Relaxed crystal structures

Pt2VO6 (I4/m), relaxed in r2SCAN+U:
{"group": "I4/m", "cell": {"a": 10.067, "c": 9.266}, "sites": [["V", "8h", 0.3575, 0.1624, 0], ["Pt", "16i", 0.3473, 0.1666, 0.3322], ["O", "8h", 0.1652, 0.2072, 0], ["O", "16i", 0.1519, 0.2035, 0.3306], ["O", "8h", 0.5396, 0.1676, 0], ["O", "16i", 0.5465, 0.1537, 0.3426]]}

Pt2VO6 (C2/m), relaxed in r2SCAN+U:
{"group": "C2/m", "cell": {"a": 14.306, "b": 21.628, "c": 4.483, "beta": 91.95}, "sites": [["V", "2a", 0, 0, 0], ["Pt", "4g", 0, 0.1422, 0], ["V", "4g", 0, 0.2825, 0], ["Pt", "4g", 0, 0.4266, 0], ["Pt", "8j", 0.1601, 0.0717, 0.5157], ["Pt", "8j", 0.1594, 0.2152, 0.5118], ["V", "8j", 0.153, 0.3568, 0.5211], ["Pt", "4i", 0.6581, 0, 0.5155], ["O", "4i", 0.1007, 0, 0.298], ["O", "8j", 0.1117, 0.1427, 0.2737], ["O", "8j", 0.0999, 0.2892, 0.2983], ["O", "8j", 0.1024, 0.4246, 0.3092], ["O", "8j", 0.0539, 0.0692, 0.7945], ["O", "8j", 0.0537, 0.2164, 0.7944], ["O", "8j", 0.0625, 0.3545, 0.804], ["O", "4i", 0.5515, 0, 0.7887], ["O", "8j", 0.2772, 0.0713, 0.2796], ["O", "8j", 0.2758, 0.2143, 0.2771], ["O", "8j", 0.2707, 0.356, 0.297], ["O", "4i", 0.7739, 0, 0.2703]]}

Pt13V8O42 (C2/m), relaxed in r2SCAN+U:
{"group": "C2/m", "cell": {"a": 14.221, "b": 21.582, "c": 4.497, "beta": 92.61}, "sites": [["Pt", "2a", 0, 0, 0], ["V", "4g", 0, 0.1425, 0], ["Pt", "4g", 0, 0.2851, 0], ["V", "4g", 0, 0.4294, 0], ["Pt", "8j", 0.158, 0.073, 0.5225], ["V", "8j", 0.1573, 0.215, 0.5226], ["Pt", "8j", 0.1589, 0.3563, 0.5207], ["Pt", "4i", 0.6581, 0, 0.525], ["O", "4i", 0.108, 0, 0.291], ["O", "8j", 0.099, 0.1467, 0.3076], ["O", "8j", 0.1006, 0.2823, 0.3179], ["O", "8j", 0.0965, 0.4288, 0.3102], ["O", "8j", 0.0545, 0.0745, 0.8035], ["O", "8j", 0.0655, 0.2124, 0.8111], ["O", "8j", 0.0579, 0.3589, 0.8127], ["O", "4i", 0.557, 0, 0.8135], ["O", "8j", 0.2727, 0.0723, 0.2746], ["O", "8j", 0.2695, 0.2143, 0.293], ["O", "8j", 0.2732, 0.3562, 0.273], ["O", "4i", 0.7743, 0, 0.2752]]}

Pt2VO6 (C2/m), relaxed in r2SCAN+U:
{"group": "C2/m", "cell": {"a": 14.111, "b": 21.649, "c": 4.559, "beta": 94.06}, "sites": [["V", "2a", 0, 0, 0], ["V", "4g", 0, 0.1399, 0], ["Pt", "4g", 0, 0.2834, 0], ["Pt", "4g", 0, 0.4276, 0], ["Pt", "8j", 0.159, 0.0715, 0.5327], ["Pt", "8j", 0.1593, 0.2143, 0.5313], ["V", "8j", 0.1543, 0.3568, 0.5357], ["Pt", "4i", 0.6583, 0, 0.5314], ["O", "4i", 0.0931, 0, 0.3265], ["O", "8j", 0.0944, 0.1421, 0.3232], ["O", "8j", 0.0963, 0.2881, 0.3378], ["O", "8j", 0.0951, 0.425, 0.3407], ["O", "8j", 0.0604, 0.0708, 0.826], ["O", "8j", 0.0619, 0.2105, 0.8281], ["O", "8j", 0.0689, 0.3559, 0.8312], ["O", "4i", 0.5709, 0, 0.8553], ["O", "8j", 0.2705, 0.0717, 0.2785], ["O", "8j", 0.2696, 0.2143, 0.2765], ["O", "8j", 0.265, 0.3571, 0.2921], ["O", "4i", 0.7676, 0, 0.2714]]}
